Relaxed surfaces of Ti8O13 (R-3)

Miller indices refer to the conventional cell with roughly a = 7.7 Å, c = 14.0 Å. A slab's termination, or an adsorbate's site, needn't be the most stable one. Unless it was free, the lattice is the bulk crystal's, which may come from another functional.

A (11-23) slab with O added as an adsorbate (79 O and 48 Ti atoms, net moment 2 μB), relaxed in r2SCAN+U with the first 42 atoms held:
127
Lattice="13.0699 0 0 -4.7821 12.831 0 0 0 23.1509" pbc="T T F"
O -0.909 12.677 6.106
O 5.661 12.792 6.149
O 6.466 1.33 6.334
O 2.58 2.435 6.291
O -0.12 1.181 6.356
O 9.236 2.48 6.486
Ti 4.357 1.793 6.565
Ti 10.975 1.77 6.693
O -1.143 3.409 6.661
O 5.32 3.569 6.759
O 1.026 4.772 6.833
Ti 0.89 2.758 6.861
Ti 7.484 2.793 6.921
O 7.499 4.82 6.883
O 3.966 6.293 6.917
O 10.422 6.343 6.862
O -1.118 9.877 7.196
O 5.393 9.914 7.201
Ti -0.904 5.277 7.337
Ti 5.583 5.253 7.327
Ti 2.002 6.309 7.327
Ti 8.56 6.357 7.31
O -0.06 7.265 7.419
O 6.459 7.261 7.413
Ti -2.031 8.174 7.394
Ti 4.497 8.201 7.395
O 2.483 8.422 7.466
O 9.008 8.478 7.491
Ti 0.743 9.293 7.593
Ti 7.287 9.33 7.602
Ti -0.971 11.893 7.621
Ti 5.516 11.898 7.651
Ti 0.277 0.239 8.024
Ti 6.722 0.264 8.006
O 0.968 11.269 7.966
O 7.456 11.307 7.969
O -2.789 12.224 8.224
O 3.734 12.247 8.199
O 4.681 0.835 8.293
O 11.157 0.968 8.341
O 0.892 2.124 8.569
O 7.415 2.131 8.596
O 5.615 5.139 9.107
O -0.899 5.148 9.151
O 1.793 6.512 9.296
O 8.307 6.542 9.293
O -1.995 7.865 9.342
O 4.556 7.877 9.33
Ti -0.29 7.072 9.543
Ti 6.269 7.094 9.541
O 0.606 8.915 9.559
O 7.123 8.942 9.556
Ti 2.667 8.361 9.69
Ti 9.208 8.414 9.705
O -0.809 11.758 9.936
O 5.72 11.78 9.892
O -3.729 10.265 10.019
O 2.821 10.256 9.996
Ti 0.87 10.811 10.104
Ti 7.452 10.841 10.078
O -0.014 0.039 10.215
Ti 3.775 11.888 10.244
Ti 4.487 0.925 10.349
Ti -2.749 12.011 10.316
O 1.735 12.821 10.334
Ti 11.064 0.915 10.423
Ti 0.833 1.995 10.519
O 2.723 1.267 10.569
Ti 7.387 1.968 10.617
O 5.438 2.492 10.553
O 11.96 2.574 10.696
O 9.096 1.043 10.77
Ti -0.901 4.448 11.027
Ti 5.607 4.489 10.974
O 1.165 3.878 11.142
O 7.576 3.892 11.172
Ti 2.052 5.703 11.169
Ti 8.568 5.742 11.179
O 3.801 4.86 11.424
O 10.255 4.905 11.355
O -0.006 6.286 11.416
O 6.536 6.318 11.41
O 2.697 7.602 11.551
O 9.219 7.658 11.585
O 0.909 10.691 12.101
O 7.417 10.687 12.084
O -2.988 12.113 12.197
O 4.539 0.546 12.312
O 3.675 11.85 12.329
O 11.11 0.55 12.461
O 0.823 1.578 12.61
Ti 1.528 12.543 12.642
O 7.346 1.5 12.715
Ti 8.122 12.549 12.695
Ti 2.735 0.891 13.015
Ti 9.321 0.912 13.016
Ti 1.03 3.525 13.106
Ti 7.534 3.476 13.139
O 5.826 4.321 13.238
O -0.718 4.394 13.232
Ti 10.325 4.628 13.299
O 1.835 5.538 13.291
O 8.37 5.535 13.292
Ti 3.799 4.617 13.395
Ti -0.24 6.51 13.386
Ti 6.288 6.455 13.395
Ti 2.693 7.53 13.379
Ti 9.261 7.62 13.384
O 2.875 2.911 13.527
O 9.436 2.898 13.468
O -2.206 6.531 13.769
O 7.351 8.001 13.806
Ti 0.849 10.05 13.833
Ti 7.37 10.047 13.767
O 4.419 6.453 13.873
O 0.763 8.029 13.87
O 9.516 9.296 13.904
O 2.955 9.393 14.009
Ti 3.867 11.029 13.984
O 5.613 10.35 14.195
O -0.795 10.379 14.334
O 8.354 11.547 14.342
O 1.889 11.624 14.319
O 9.178 0.036 14.514
O 2.638 0.108 14.522
Ti -2.647 10.967 14.744
O -2.779 10.686 16.329

A (11-23) slab with O added as an adsorbate (79 O and 48 Ti atoms), relaxed in r2SCAN+U with the first 42 atoms held:
127
Lattice="13.0699 0 0 -4.7821 12.831 0 0 0 23.1509" pbc="T T F"
O -0.909 12.677 6.106
O 5.661 12.792 6.149
O 6.466 1.33 6.334
O 2.58 2.435 6.291
O -0.12 1.181 6.356
O 9.236 2.48 6.486
Ti 4.357 1.793 6.565
Ti 10.975 1.77 6.693
O -1.143 3.409 6.661
O 5.32 3.569 6.759
O 1.026 4.772 6.833
Ti 0.89 2.758 6.861
Ti 7.484 2.793 6.921
O 7.499 4.82 6.883
O 3.966 6.293 6.917
O 10.422 6.343 6.862
O -1.118 9.877 7.196
O 5.393 9.914 7.201
Ti -0.904 5.277 7.337
Ti 5.583 5.253 7.327
Ti 2.002 6.309 7.327
Ti 8.56 6.357 7.31
O -0.06 7.265 7.419
O 6.459 7.261 7.413
Ti -2.031 8.174 7.394
Ti 4.497 8.201 7.395
O 2.483 8.422 7.466
O 9.008 8.478 7.491
Ti 0.743 9.293 7.593
Ti 7.287 9.33 7.602
Ti -0.971 11.893 7.621
Ti 5.516 11.898 7.651
Ti 0.277 0.239 8.024
Ti 6.722 0.264 8.006
O 0.968 11.269 7.966
O 7.456 11.307 7.969
O -2.789 12.224 8.224
O 3.734 12.247 8.199
O 4.681 0.835 8.293
O 11.157 0.968 8.341
O 0.892 2.124 8.569
O 7.415 2.131 8.596
O 5.619 5.143 9.107
O -0.904 5.155 9.152
O 1.796 6.519 9.297
O 8.31 6.543 9.291
O -1.993 7.871 9.344
O 4.558 7.881 9.331
Ti -0.291 7.074 9.544
Ti 6.269 7.098 9.543
O 0.609 8.918 9.561
O 7.125 8.949 9.559
Ti 2.668 8.361 9.69
Ti 9.206 8.407 9.703
O -0.798 11.759 9.938
O 5.722 11.784 9.89
O -3.728 10.263 10.025
O 2.823 10.258 9.996
Ti 0.876 10.811 10.102
Ti 7.454 10.853 10.084
O 0.003 0.025 10.249
Ti 3.781 11.887 10.24
Ti 4.496 0.925 10.349
Ti -2.737 11.988 10.313
O 1.73 12.827 10.325
Ti 11.057 0.922 10.431
O 5.432 2.492 10.542
O 2.709 1.254 10.558
Ti 0.878 2.01 10.561
Ti 7.388 1.966 10.612
O 12.028 2.556 10.686
O 9.095 1.041 10.757
Ti -0.898 4.452 11.026
Ti 5.609 4.489 10.973
O 1.174 3.897 11.13
O 7.576 3.885 11.167
Ti 2.059 5.714 11.169
Ti 8.573 5.728 11.173
O 10.255 4.872 11.345
O 3.804 4.862 11.421
O -0.006 6.28 11.415
O 6.54 6.311 11.407
O 2.702 7.609 11.554
O 9.228 7.64 11.577
O 0.915 10.702 12.106
O 7.363 10.673 12.079
O -2.88 12.101 12.201
O 4.551 0.56 12.309
O 3.682 11.844 12.33
O 11.091 0.575 12.458
Ti 1.548 12.549 12.638
O 0.85 1.546 12.662
O 7.338 1.497 12.706
Ti 8.201 12.545 12.676
Ti 2.762 0.869 13.046
Ti 9.348 0.893 13.016
Ti 1.036 3.512 13.095
Ti 7.541 3.465 13.132
O 5.832 4.318 13.232
O -0.711 4.38 13.226
Ti 10.328 4.613 13.299
O 1.844 5.531 13.289
O 8.376 5.53 13.285
Ti 3.804 4.612 13.392
Ti 6.297 6.441 13.392
Ti -0.235 6.5 13.39
Ti 2.7 7.524 13.383
Ti 9.276 7.614 13.374
O 2.888 2.909 13.525
O 9.431 2.897 13.478
Ti 7.345 10.014 13.741
O -2.198 6.522 13.766
O 7.365 7.99 13.802
Ti 0.871 10.04 13.833
O 4.43 6.45 13.871
O 0.771 8.017 13.865
O 9.529 9.302 13.865
O 2.941 9.389 14.022
Ti 3.866 11.032 13.988
O 5.603 10.305 14.186
O 1.888 11.618 14.32
O 8.303 11.558 14.276
O -0.776 10.35 14.359
O 9.194 0.003 14.521
O 2.67 0.083 14.553
Ti -2.613 10.945 14.719
O -2.819 10.661 16.295

A (11-23) slab with O added as an adsorbate (79 O and 48 Ti atoms, net moment 2 μB), relaxed in r2SCAN+U with the first 42 atoms held:
127
Lattice="13.0699 0 0 -4.7821 12.831 0 0 0 23.1509" pbc="T T F"
O -0.909 12.677 6.106
O 5.661 12.792 6.149
O 6.466 1.33 6.334
O 2.58 2.435 6.291
O -0.12 1.181 6.356
O 9.236 2.48 6.486
Ti 4.357 1.793 6.565
Ti 10.975 1.77 6.693
O -1.143 3.409 6.661
O 5.32 3.569 6.759
O 1.026 4.772 6.833
Ti 0.89 2.758 6.861
Ti 7.484 2.793 6.921
O 7.499 4.82 6.883
O 3.966 6.293 6.917
O 10.422 6.343 6.862
O -1.118 9.877 7.196
O 5.393 9.914 7.201
Ti -0.904 5.277 7.337
Ti 5.583 5.253 7.327
Ti 2.002 6.309 7.327
Ti 8.56 6.357 7.31
O -0.06 7.265 7.419
O 6.459 7.261 7.413
Ti -2.031 8.174 7.394
Ti 4.497 8.201 7.395
O 2.483 8.422 7.466
O 9.008 8.478 7.491
Ti 0.743 9.293 7.593
Ti 7.287 9.33 7.602
Ti -0.971 11.893 7.621
Ti 5.516 11.898 7.651
Ti 0.277 0.239 8.024
Ti 6.722 0.264 8.006
O 0.968 11.269 7.966
O 7.456 11.307 7.969
O -2.789 12.224 8.224
O 3.734 12.247 8.199
O 4.681 0.835 8.293
O 11.157 0.968 8.341
O 0.892 2.124 8.569
O 7.415 2.131 8.596
O 5.627 5.165 9.111
O -0.913 5.171 9.152
O 1.781 6.522 9.291
O 8.326 6.566 9.294
O 4.566 7.9 9.336
O -1.989 7.906 9.351
Ti -0.29 7.089 9.546
Ti 6.26 7.101 9.544
O 0.611 8.943 9.55
O 7.148 8.957 9.565
Ti 2.661 8.354 9.681
Ti 9.205 8.39 9.696
O 5.735 11.782 9.895
O 2.879 10.237 9.964
O -3.681 10.307 10.019
O -0.906 11.686 9.986
Ti 7.432 10.861 10.077
Ti 0.94 10.819 10.164
Ti 3.773 11.884 10.239
O -4.734 12.83 10.249
Ti -2.703 11.913 10.332
O 1.756 12.808 10.315
Ti 4.535 0.909 10.355
Ti 11.068 0.923 10.435
O 2.589 1.066 10.607
Ti 0.899 2.01 10.563
Ti 7.431 1.976 10.609
O 5.497 2.538 10.628
O 12.028 2.551 10.677
O 9.118 1.031 10.76
Ti -0.891 4.446 11.022
Ti 5.644 4.423 10.994
O 1.167 3.889 11.128
O 7.712 3.868 11.125
Ti 2.066 5.732 11.166
Ti 8.59 5.72 11.159
O 3.767 4.917 11.337
O 10.284 4.907 11.355
O -0.012 6.282 11.412
O 6.522 6.256 11.395
O 2.681 7.647 11.553
O 9.211 7.652 11.574
O 0.872 10.665 12.07
O 7.37 10.652 12.064
O -2.887 11.996 12.18
O 3.657 11.838 12.322
O 4.555 0.567 12.424
O 11.093 0.558 12.46
Ti 1.499 12.571 12.638
O 0.831 1.519 12.664
O 7.367 1.496 12.704
Ti 8.193 12.526 12.667
Ti 2.746 0.862 13.02
Ti 9.345 0.888 13.018
Ti 1.032 3.496 13.09
Ti 7.562 3.465 13.085
O 5.831 4.31 13.166
O -0.712 4.376 13.224
Ti 3.802 4.608 13.292
Ti 10.334 4.61 13.301
O 1.839 5.518 13.283
O 8.373 5.535 13.272
Ti 6.294 6.432 13.384
Ti -0.237 6.489 13.386
Ti 2.686 7.517 13.374
Ti 9.271 7.603 13.372
O 2.895 2.896 13.462
O 9.446 2.892 13.476
Ti 7.33 9.997 13.729
O 4.432 6.439 13.828
O -2.201 6.521 13.769
O 7.358 7.979 13.801
Ti 0.858 10.031 13.831
O 0.755 8.016 13.863
O 9.525 9.286 13.875
O 2.916 9.384 14.033
Ti 3.852 11.026 13.975
O 5.583 10.286 14.152
O 8.278 11.536 14.272
O 1.876 11.619 14.295
O -0.776 10.353 14.37
O 2.6 0.064 14.523
O 4.408 12.814 14.519
Ti -2.634 10.932 14.722
O -2.836 10.662 16.301

A (11-23) slab (78 O and 48 Ti atoms), relaxed in r2SCAN+U with the first 42 atoms held:
126
Lattice="13.0699 0 0 -4.7821 12.831 0 0 0 23.1509" pbc="T T F"
O -0.909 12.677 6.106
O 5.661 12.792 6.149
O 6.466 1.33 6.334
O 2.58 2.435 6.291
O -0.12 1.181 6.356
O 9.236 2.48 6.486
Ti 4.357 1.793 6.565
Ti 10.975 1.77 6.693
O -1.143 3.409 6.661
O 5.32 3.569 6.759
O 1.026 4.772 6.833
Ti 0.89 2.758 6.861
Ti 7.484 2.793 6.921
O 7.499 4.82 6.883
O 3.966 6.293 6.917
O 10.422 6.343 6.862
O -1.118 9.877 7.196
O 5.393 9.914 7.201
Ti -0.904 5.277 7.337
Ti 5.583 5.253 7.327
Ti 2.002 6.309 7.327
Ti 8.56 6.357 7.31
O -0.06 7.265 7.419
O 6.459 7.261 7.413
Ti -2.031 8.174 7.394
Ti 4.497 8.201 7.395
O 2.483 8.422 7.466
O 9.008 8.478 7.491
Ti 0.743 9.293 7.593
Ti 7.287 9.33 7.602
Ti -0.971 11.893 7.621
Ti 5.516 11.898 7.651
Ti 0.277 0.239 8.024
Ti 6.722 0.264 8.006
O 0.968 11.269 7.966
O 7.456 11.307 7.969
O -2.789 12.224 8.224
O 3.734 12.247 8.199
O 4.681 0.835 8.293
O 11.157 0.968 8.341
O 0.892 2.124 8.569
O 7.415 2.131 8.596
O 5.615 5.144 9.107
O -0.907 5.158 9.151
O 1.796 6.524 9.298
O 8.307 6.539 9.285
O -1.986 7.885 9.345
O 4.554 7.881 9.33
Ti -0.295 7.075 9.546
Ti 6.268 7.098 9.543
O 0.609 8.921 9.561
O 7.118 8.949 9.56
Ti 2.668 8.366 9.687
Ti 9.203 8.402 9.694
O -0.806 11.753 9.936
O 5.723 11.795 9.893
O -3.73 10.265 10.03
O 2.819 10.265 10
Ti 0.875 10.814 10.093
Ti 7.449 10.846 10.089
Ti 3.783 11.894 10.247
O 0.015 0.023 10.268
O 6.499 0.006 10.325
Ti 4.507 0.929 10.349
Ti -2.742 11.976 10.308
Ti 11.047 0.932 10.426
O 5.412 2.502 10.533
O 2.698 1.213 10.605
Ti 0.879 2.021 10.555
Ti 7.385 1.98 10.611
O 9.084 1.049 10.748
O 12.035 2.554 10.676
Ti -0.899 4.458 11.029
Ti 5.605 4.501 10.977
O 1.184 3.901 11.115
O 7.564 3.888 11.166
Ti 2.054 5.729 11.172
Ti 8.582 5.739 11.171
O 10.251 4.858 11.341
O 3.798 4.879 11.424
O -0.008 6.275 11.417
O 6.539 6.314 11.404
O 2.696 7.625 11.556
O 9.224 7.631 11.551
O 0.911 10.702 12.108
O 7.354 10.686 12.079
O 4.561 0.571 12.306
O 3.672 11.854 12.336
O -2.873 12.014 12.265
O 11.063 0.609 12.454
O 0.875 1.553 12.646
Ti 1.562 12.562 12.639
O 7.327 1.512 12.701
Ti 8.142 12.597 12.66
Ti 9.323 0.927 13.029
Ti 2.79 0.952 13.033
Ti 1.034 3.524 13.084
Ti 7.543 3.495 13.139
O -0.708 4.331 13.208
O 5.819 4.325 13.233
Ti 10.338 4.638 13.306
O 1.836 5.536 13.292
O 8.36 5.513 13.294
Ti 3.808 4.641 13.396
Ti -0.24 6.497 13.408
Ti 6.29 6.48 13.392
Ti 2.694 7.537 13.384
Ti 9.188 7.534 13.372
O 2.903 2.916 13.534
O 9.417 2.9 13.499
O -2.126 6.463 13.826
Ti 0.899 10.04 13.816
Ti 7.369 10.046 13.75
O 4.412 6.463 13.884
O 0.775 8.029 13.879
O 7.256 8.037 13.856
O 2.918 9.408 14.028
O 9.365 9.423 13.99
Ti -2.572 10.965 14.041
Ti 3.891 11.048 14
O 5.585 10.353 14.222
O -0.805 10.334 14.348
O 1.863 11.625 14.326
O 8.236 11.677 14.261
O 9.163 0.032 14.534
O 2.719 0.084 14.497

A (11-23) slab with O2H added as an adsorbate (1 H, 80 O and 48 Ti atoms, net moment 1 μB), relaxed in r2SCAN+U with the first 42 atoms held:
129
Lattice="13.0699 0 0 -4.7821 12.831 0 0 0 23.1509" pbc="T T F"
O -0.909 12.677 6.106
O 5.661 12.792 6.149
O 6.466 1.33 6.334
O 2.58 2.435 6.291
O -0.12 1.181 6.356
O 9.236 2.48 6.486
Ti 4.357 1.793 6.565
Ti 10.975 1.77 6.693
O -1.143 3.409 6.661
O 5.32 3.569 6.759
O 1.026 4.772 6.833
Ti 0.89 2.758 6.861
Ti 7.484 2.793 6.921
O 7.499 4.82 6.883
O 3.966 6.293 6.917
O 10.422 6.343 6.862
O -1.118 9.877 7.196
O 5.393 9.914 7.201
Ti -0.904 5.277 7.337
Ti 5.583 5.253 7.327
Ti 2.002 6.309 7.327
Ti 8.56 6.357 7.31
O -0.06 7.265 7.419
O 6.459 7.261 7.413
Ti -2.031 8.174 7.394
Ti 4.497 8.201 7.395
O 2.483 8.422 7.466
O 9.008 8.478 7.491
Ti 0.743 9.293 7.593
Ti 7.287 9.33 7.602
Ti -0.971 11.893 7.621
Ti 5.516 11.898 7.651
Ti 0.277 0.239 8.024
Ti 6.722 0.264 8.006
O 0.968 11.269 7.966
O 7.456 11.307 7.969
O -2.789 12.224 8.224
O 3.734 12.247 8.199
O 4.681 0.835 8.293
O 11.157 0.968 8.341
O 0.892 2.124 8.569
O 7.415 2.131 8.596
O 5.621 5.161 9.113
O -0.915 5.162 9.152
O 1.78 6.528 9.292
O 8.312 6.559 9.289
O 4.555 7.902 9.336
O -1.993 7.904 9.351
Ti -0.301 7.08 9.545
Ti 6.254 7.098 9.539
O 0.604 8.924 9.56
O 7.116 8.952 9.564
Ti 2.66 8.364 9.679
Ti 9.191 8.391 9.683
O 5.716 11.79 9.898
O -3.739 10.285 10.036
O 2.826 10.26 9.987
O -0.807 11.762 10.008
Ti 0.876 10.819 10.077
Ti 7.414 10.858 10.067
Ti 3.763 11.894 10.246
O 13.064 0.012 10.312
Ti -2.769 11.908 10.326
O 1.763 12.819 10.338
Ti 4.522 0.903 10.376
Ti 11.062 0.93 10.422
Ti 0.873 2.004 10.572
Ti 7.421 1.987 10.608
O 5.485 2.541 10.648
O 12.012 2.558 10.673
O 2.553 1.044 10.761
O 9.113 1.045 10.778
Ti 5.64 4.432 11.003
Ti -0.902 4.459 11.031
O 1.16 3.886 11.121
O 7.703 3.883 11.13
Ti 2.057 5.733 11.162
Ti 8.586 5.75 11.168
O 3.756 4.914 11.341
O 10.275 4.923 11.362
O -0.016 6.278 11.415
O 6.508 6.268 11.397
O 2.683 7.645 11.549
O 9.191 7.672 11.554
O 0.958 10.676 12.085
O 7.401 10.798 12.086
O 3.662 11.867 12.338
O 4.534 0.562 12.457
O 11.112 0.575 12.463
O -3.011 11.966 12.455
Ti 1.498 12.574 12.644
O 0.752 1.512 12.731
O 7.37 1.517 12.715
Ti 8.095 12.61 12.702
Ti 2.735 0.889 13.02
Ti 9.305 0.956 13.031
Ti 1.01 3.516 13.086
Ti 7.561 3.51 13.093
O 5.819 4.32 13.178
O -0.725 4.358 13.218
Ti 3.8 4.614 13.292
Ti 10.331 4.681 13.318
O 1.832 5.517 13.281
O 8.348 5.558 13.292
Ti -0.252 6.505 13.398
Ti 6.286 6.488 13.382
Ti 2.686 7.517 13.365
Ti 9.183 7.625 13.37
O 2.869 2.89 13.455
O 9.443 2.913 13.483
Ti 7.335 10.072 13.749
O 4.415 6.443 13.831
O -2.143 6.515 13.813
O 7.239 8.087 13.829
Ti 0.939 10.022 13.767
O 0.778 8.027 13.88
O 9.303 9.567 13.928
O 2.91 9.412 13.985
Ti 3.863 11.068 13.988
O -0.866 10.296 14.166
O 5.555 10.353 14.193
O 1.853 11.619 14.326
O 8.007 11.838 14.282
Ti -2.515 10.997 14.351
O 9.156 0.055 14.525
O 2.663 0.104 14.574
O -3.034 10.774 16.135
O -1.821 11.302 16.717
H -1.982 12.258 16.674

A (11-23) slab with O2H added as an adsorbate (1 H, 80 O and 48 Ti atoms, net moment 1 μB), relaxed in r2SCAN+U with the first 42 atoms held:
129
Lattice="13.0699 0 0 -4.7821 12.831 0 0 0 23.1509" pbc="T T F"
O -0.909 12.677 6.106
O 5.661 12.792 6.149
O 6.466 1.33 6.334
O 2.58 2.435 6.291
O -0.12 1.181 6.356
O 9.236 2.48 6.486
Ti 4.357 1.793 6.565
Ti 10.975 1.77 6.693
O -1.143 3.409 6.661
O 5.32 3.569 6.759
O 1.026 4.772 6.833
Ti 0.89 2.758 6.861
Ti 7.484 2.793 6.921
O 7.499 4.82 6.883
O 3.966 6.293 6.917
O 10.422 6.343 6.862
O -1.118 9.877 7.196
O 5.393 9.914 7.201
Ti -0.904 5.277 7.337
Ti 5.583 5.253 7.327
Ti 2.002 6.309 7.327
Ti 8.56 6.357 7.31
O -0.06 7.265 7.419
O 6.459 7.261 7.413
Ti -2.031 8.174 7.394
Ti 4.497 8.201 7.395
O 2.483 8.422 7.466
O 9.008 8.478 7.491
Ti 0.743 9.293 7.593
Ti 7.287 9.33 7.602
Ti -0.971 11.893 7.621
Ti 5.516 11.898 7.651
Ti 0.277 0.239 8.024
Ti 6.722 0.264 8.006
O 0.968 11.269 7.966
O 7.456 11.307 7.969
O -2.789 12.224 8.224
O 3.734 12.247 8.199
O 4.681 0.835 8.293
O 11.157 0.968 8.341
O 0.892 2.124 8.569
O 7.415 2.131 8.596
O 5.61 5.165 9.115
O -0.911 5.185 9.153
O 1.778 6.532 9.294
O 8.289 6.494 9.301
O -2.019 7.933 9.346
O 4.587 7.938 9.344
Ti 6.267 7.076 9.543
Ti -0.284 7.085 9.557
O 0.602 8.921 9.562
O 7.245 8.922 9.555
Ti 2.67 8.355 9.688
Ti 9.215 8.301 9.768
O 5.737 11.776 9.901
O 2.817 10.261 9.972
O -0.889 11.697 10.014
O -3.655 10.321 10.083
Ti 0.888 10.812 10.091
Ti 7.45 10.852 10.089
Ti 3.775 11.891 10.251
O -4.709 12.813 10.26
O 1.737 12.809 10.322
Ti 4.526 0.927 10.369
Ti 11.05 0.925 10.432
Ti -2.742 11.879 10.364
Ti 0.895 2.014 10.562
Ti 7.42 1.984 10.611
O 5.483 2.549 10.631
O 9.102 1.026 10.743
O 2.581 1.053 10.684
O 12.026 2.546 10.653
Ti -0.901 4.441 11.032
Ti 5.641 4.436 11.015
O 1.168 3.891 11.115
O 7.697 3.87 11.143
Ti 2.057 5.736 11.173
Ti 8.585 5.732 11.192
O 3.758 4.925 11.341
O 10.28 4.918 11.37
O -0.025 6.275 11.416
O 6.512 6.268 11.413
O 2.679 7.65 11.553
O 9.191 7.658 11.604
O 0.925 10.678 12.084
O 7.356 10.687 12.069
O 3.651 11.851 12.335
O -2.887 11.95 12.271
O 4.541 0.575 12.442
O 11.061 0.597 12.452
O 0.822 1.536 12.655
O 7.356 1.503 12.701
Ti 1.502 12.569 12.652
Ti 8.138 12.576 12.681
Ti 2.735 0.884 12.993
Ti 9.316 0.912 13.036
Ti 1.029 3.506 13.082
Ti 7.561 3.486 13.107
O -0.715 4.332 13.205
O 5.818 4.311 13.18
Ti 3.805 4.615 13.296
Ti 10.334 4.633 13.326
O 1.832 5.516 13.285
O 8.352 5.514 13.314
Ti -0.251 6.481 13.41
Ti 6.293 6.478 13.412
Ti 2.678 7.517 13.377
Ti 9.2 7.553 13.437
O 2.895 2.889 13.465
O 9.432 2.892 13.503
Ti 7.356 10.048 13.745
O 4.413 6.442 13.841
Ti 0.911 10.021 13.779
O -2.133 6.46 13.857
O 0.76 8.015 13.877
O 7.274 8.028 13.911
O 9.369 9.488 13.903
O 2.874 9.403 14.01
Ti 3.879 11.038 13.991
O -0.884 10.285 14.207
O 5.539 10.303 14.168
O 1.825 11.61 14.325
O 8.114 11.679 14.295
Ti -2.561 10.924 14.449
O 9.16 0.004 14.539
O 2.545 0.051 14.513
O -3.018 10.575 16.223
O -1.842 11.283 16.686
H -2.192 12.178 16.826

A (11-23) slab with O2H added as an adsorbate (1 H, 80 O and 48 Ti atoms, net moment 1 μB), relaxed in r2SCAN+U with the first 42 atoms held:
129
Lattice="13.0699 0 0 -4.7821 12.831 0 0 0 23.1509" pbc="T T F"
O -0.909 12.677 6.106
O 5.661 12.792 6.149
O 6.466 1.33 6.334
O 2.58 2.435 6.291
O -0.12 1.181 6.356
O 9.236 2.48 6.486
Ti 4.357 1.793 6.565
Ti 10.975 1.77 6.693
O -1.143 3.409 6.661
O 5.32 3.569 6.759
O 1.026 4.772 6.833
Ti 0.89 2.758 6.861
Ti 7.484 2.793 6.921
O 7.499 4.82 6.883
O 3.966 6.293 6.917
O 10.422 6.343 6.862
O -1.118 9.877 7.196
O 5.393 9.914 7.201
Ti -0.904 5.277 7.337
Ti 5.583 5.253 7.327
Ti 2.002 6.309 7.327
Ti 8.56 6.357 7.31
O -0.06 7.265 7.419
O 6.459 7.261 7.413
Ti -2.031 8.174 7.394
Ti 4.497 8.201 7.395
O 2.483 8.422 7.466
O 9.008 8.478 7.491
Ti 0.743 9.293 7.593
Ti 7.287 9.33 7.602
Ti -0.971 11.893 7.621
Ti 5.516 11.898 7.651
Ti 0.277 0.239 8.024
Ti 6.722 0.264 8.006
O 0.968 11.269 7.966
O 7.456 11.307 7.969
O -2.789 12.224 8.224
O 3.734 12.247 8.199
O 4.681 0.835 8.293
O 11.157 0.968 8.341
O 0.892 2.124 8.569
O 7.415 2.131 8.596
O 5.622 5.164 9.112
O -0.915 5.162 9.153
O 1.78 6.529 9.292
O 8.314 6.559 9.291
O -2.001 7.894 9.349
O 4.555 7.902 9.337
Ti -0.3 7.08 9.54
Ti 6.253 7.099 9.538
O 0.601 8.923 9.559
O 7.123 8.949 9.558
Ti 2.66 8.365 9.679
Ti 9.19 8.394 9.689
O 5.713 11.789 9.889
O 2.827 10.258 9.984
O -0.803 11.759 10
O -3.742 10.276 10.052
Ti 0.88 10.82 10.074
Ti 7.406 10.855 10.08
Ti 3.765 11.894 10.241
O -0.001 0.005 10.34
Ti -2.75 11.894 10.335
O 1.761 12.82 10.331
Ti 4.522 0.906 10.372
Ti 11.052 0.933 10.437
Ti 0.886 2.005 10.578
Ti 7.416 1.98 10.606
O 5.483 2.547 10.64
O 2.566 1.042 10.744
O 12.021 2.562 10.683
O 9.104 1.04 10.759
Ti 5.636 4.43 10.997
Ti -0.901 4.45 11.026
O 1.159 3.894 11.132
O 7.703 3.879 11.12
Ti 2.058 5.739 11.162
Ti 8.576 5.728 11.159
O 3.759 4.928 11.336
O 10.279 4.93 11.368
O -0.017 6.291 11.411
O 6.513 6.27 11.398
O 2.678 7.654 11.553
O 9.199 7.662 11.566
O 0.962 10.685 12.078
O 7.323 10.693 12.07
O 3.666 11.864 12.336
O 4.544 0.592 12.46
O 11.061 0.598 12.468
O -2.872 11.952 12.472
Ti 1.496 12.583 12.64
O 0.81 1.543 12.704
O 7.36 1.513 12.71
Ti 8.146 12.574 12.689
Ti 2.738 0.891 13.014
Ti 9.323 0.912 13.024
Ti 1.019 3.525 13.098
Ti 7.554 3.487 13.081
O 5.825 4.326 13.172
O -0.727 4.411 13.235
Ti 3.802 4.63 13.29
Ti 10.31 4.647 13.312
O 1.835 5.536 13.284
O 8.356 5.552 13.271
Ti -0.256 6.512 13.375
Ti 6.307 6.455 13.386
Ti 2.679 7.523 13.368
Ti 9.273 7.682 13.354
O 2.882 2.922 13.469
O 9.436 2.921 13.49
Ti 7.3 10.046 13.728
O 4.437 6.462 13.824
O -2.219 6.576 13.772
O 7.381 8.006 13.831
O 9.511 9.409 13.756
Ti 0.936 10.034 13.763
O 0.747 8.029 13.862
O 2.881 9.405 14.019
Ti 3.857 11.062 13.988
O -0.849 10.346 14.172
O 5.53 10.266 14.165
O 1.853 11.627 14.321
O 8.116 11.609 14.296
Ti -2.49 11.077 14.362
O 9.176 0.003 14.537
O 2.652 0.139 14.609
O -3.154 10.687 16.083
O -1.881 11.166 16.57
H -2.073 12.103 16.74
